Relaxed structures: I4/mmm Li2CN2(101) on P-31m CaSb2O6(10-11)

2 cells of Li2CN2(101) on 1 of CaSb2O6(10-11), with [11-1] along [1-210]; the film is strained by +3.8% and −0.6% in the plane and −1.4% along its normal. The learned potential PET-MAD placed the film on the substrate, for up to three pairs of terminations. DFT then relaxed up to 6 Å on each side of the interface, with the rest of the substrate held and the rest of the film rigid, and the same atoms of each slab alone.

The interface (12 C, 6 Ca, 24 Li, 24 N, 36 O and 12 Sb atoms), relaxed in r2SCAN+rVV10:
114
Lattice="5.2529 0 0 2.6265 6.7519 0 0 0 51.84" pbc="T T F"
O 3.698 1.977 6.808
O 7.234 5.963 6.947
Sb 5.184 0.883 7.535
O 6.199 2.647 7.564
Ca 5.407 4.924 7.939
O 1.723 0.292 8.174
Sb 2.632 2.077 8.449
O 3.327 3.91 8.875
O 4.249 1.152 9.239
O 6.22 5.018 10.121
O 1.895 2.295 10.305
Sb 2.631 4.1 10.732
O 3.588 5.831 11.02
Ca 5.26 1.252 11.338
O 4.285 3.405 11.6
Sb 5.253 5.131 11.866
O 3.32 0.207 12.251
O 1.66 4.218 12.485
O 0.966 1.334 13.488
O 4.559 5.346 13.721
Sb 2.626 0.422 14.107
O 3.593 2.144 14.376
Ca 2.626 4.309 14.667
O 6.913 6.473 14.958
Sb 5.253 1.444 15.227
O 5.947 3.272 15.613
O 1.66 0.531 15.847
O 3.593 4.399 16.849
O 4.559 1.659 17.083
Sb 5.253 3.487 17.468
O 6.219 5.209 17.738
Ca 2.626 0.622 18.029
O 1.66 2.787 18.32
Sb 2.626 4.509 18.589
O 3.32 6.337 18.974
O 4.287 3.596 19.208
O 3.593 0.712 20.211
O 1.933 4.724 20.445
Sb 2.629 6.55 20.823
O 0.969 1.518 21.101
Ca 5.257 3.682 21.398
O 4.282 5.85 21.687
Sb 2.627 0.821 21.952
O 3.324 2.649 22.369
O 6.911 6.649 22.552
O 6.182 3.7 23.572
O 1.957 0.996 23.812
Sb 2.604 2.842 24.217
O 3.553 4.582 24.607
Ca 7.849 6.744 24.681
O 4.276 2.149 25.078
Sb 5.282 3.946 25.362
O 6.154 5.578 25.756
O 1.664 2.915 25.944
Li 2.438 4.866 26.84
Li 3.98 1.524 26.939
N 0.346 0.171 27.327
N 4.397 3.708 27.368
C 1.413 0.558 27.805
C 5.395 4.034 28.055
N 2.477 0.951 28.295
N 6.419 4.348 28.602
Li 2.675 2.958 28.675
Li 6.68 6.407 28.672
Li 2.691 1.03 30.347
Li 6.761 4.47 30.523
N 2.967 3.05 30.758
N 6.853 6.491 30.785
C 0.072 0.1 31.201
C 4.052 3.434 31.194
N 1.174 0.455 31.617
N 5.133 3.825 31.633
Li 1.359 2.474 32.002
Li 5.299 5.85 32.002
Li 1.326 0.515 33.664
Li 5.266 3.891 33.664
N 1.575 2.488 34.042
N 5.514 5.864 34.042
C 2.631 2.935 34.487
C 6.571 6.311 34.487
N 5 0.007 34.934
N 3.687 3.383 34.934
Li 5.253 1.975 35.31
Li 3.94 5.351 35.31
Li 5.22 0.015 36.971
Li 3.907 3.391 36.971
N 5.468 1.989 37.349
N 4.155 5.365 37.349
C 1.272 2.436 37.795
C 5.212 5.812 37.795
N 2.328 2.884 38.241
N 6.267 6.26 38.241
Li 3.894 1.476 38.617
Li 2.58 4.852 38.617
Li 2.548 2.892 40.279
Li 6.487 6.268 40.279
N 4.109 1.489 40.657
N 2.796 4.865 40.657
C 5.193 1.89 41.07
C 3.88 5.266 41.07
N 1.025 2.285 41.483
N 4.965 5.662 41.483
Li 2.525 0.923 41.906
Li 6.465 4.299 41.906
Li 1.115 2.317 43.547
Li 5.055 5.693 43.547
N 2.564 0.941 43.988
N 6.503 4.316 43.988
C 3.678 1.326 44.349
C 2.365 4.702 44.349
N 4.787 1.708 44.693
N 3.474 5.084 44.693
Li 0.915 0.305 45.025
Li 4.855 3.681 45.025

The slab of P-31m CaSb2O6(10-11) alone (6 Ca, 36 O and 12 Sb atoms), relaxed in r2SCAN+rVV10:
54
Lattice="5.2529 0 0 2.6265 6.7519 0 0 0 33.6" pbc="T T F"
O 3.698 1.977 7.259
O 7.234 5.963 7.398
Sb 5.184 0.883 7.986
O 6.199 2.647 8.014
Ca 5.407 4.924 8.389
O 1.723 0.292 8.624
Sb 2.632 2.077 8.9
O 3.327 3.91 9.325
O 4.249 1.152 9.689
O 6.22 5.018 10.572
O 1.895 2.295 10.756
Sb 2.631 4.1 11.183
O 3.588 5.831 11.471
Ca 5.26 1.252 11.789
O 4.285 3.405 12.05
Sb 5.253 5.131 12.317
O 3.32 0.207 12.702
O 1.66 4.218 12.936
O 0.966 1.334 13.939
O 4.559 5.346 14.172
Sb 2.626 0.422 14.558
O 3.593 2.144 14.827
Ca 2.626 4.309 15.118
O 6.913 6.473 15.409
Sb 5.253 1.444 15.678
O 5.947 3.272 16.064
O 1.66 0.531 16.297
O 3.593 4.399 17.3
O 4.559 1.659 17.534
Sb 5.253 3.487 17.919
O 6.219 5.209 18.189
Ca 2.626 0.622 18.48
O 1.66 2.787 18.771
Sb 2.626 4.509 19.04
O 3.32 6.337 19.425
O 4.287 3.596 19.659
O 3.593 0.712 20.662
O 1.933 4.724 20.896
Sb 2.628 6.551 21.282
O 0.972 1.519 21.544
Ca 5.242 3.673 21.801
O 4.29 5.852 22.128
Sb 2.624 0.826 22.411
O 3.355 2.631 22.834
O 6.917 6.667 23.023
O 6.252 3.775 23.895
O 1.933 1.018 24.265
Sb 2.618 2.852 24.683
O 3.53 4.628 24.95
Ca 5.104 0.004 25.211
O 4.297 2.279 25.577
Sb 5.318 4.035 25.595
O 5.892 5.704 26.175
O 1.55 2.948 26.319

The strained slab of I4/mmm Li2CN2(101) alone (12 C, 24 Li and 24 N atoms), relaxed in r2SCAN+rVV10:
60
Lattice="5.2529 0 0 2.6265 6.7519 0 0 0 32" pbc="T T F"
Li 4.431 1.705 7.155
Li 3.118 5.081 7.155
N 0.542 0.295 7.49
N 4.482 3.671 7.49
C 1.658 0.681 7.814
C 5.598 4.057 7.814
N 2.779 1.069 8.151
N 6.719 4.445 8.151
Li 2.901 3.062 8.606
Li 6.84 6.438 8.606
Li 2.8 1.077 10.247
Li 6.74 4.453 10.247
N 2.965 3.088 10.666
N 6.905 6.464 10.666
C 0.127 0.09 11.06
C 4.066 3.466 11.06
N 1.229 0.469 11.452
N 5.169 3.845 11.452
Li 1.404 2.491 11.856
Li 5.344 5.867 11.856
Li 1.371 0.532 13.517
Li 5.311 3.908 13.517
N 1.62 2.505 13.895
N 5.559 5.881 13.895
C 2.676 2.952 14.341
C 6.616 6.328 14.341
N 5.045 0.025 14.787
N 3.732 3.401 14.787
Li 5.298 1.992 15.163
Li 3.984 5.368 15.163
Li 5.265 0.033 16.825
Li 3.952 3.408 16.825
N 5.513 2.006 17.202
N 4.2 5.382 17.202
C 1.317 2.453 17.648
C 5.256 5.829 17.648
N 2.372 2.901 18.094
N 6.312 6.277 18.094
Li 3.938 1.493 18.471
Li 2.625 4.869 18.471
Li 2.592 2.909 20.132
Li 6.532 6.285 20.132
N 4.154 1.506 20.51
N 2.841 4.883 20.51
C 5.238 1.907 20.924
C 3.925 5.283 20.924
N 1.07 2.303 21.336
N 5.01 5.679 21.336
Li 2.57 0.941 21.759
Li 6.509 4.316 21.759
Li 1.16 2.334 23.4
Li 5.1 5.71 23.4
N 2.608 0.958 23.841
N 6.548 4.334 23.841
C 3.723 1.343 24.202
C 2.41 4.719 24.202
N 4.832 1.725 24.546
N 3.519 5.101 24.546
Li 0.96 0.322 24.878
Li 4.9 3.698 24.878
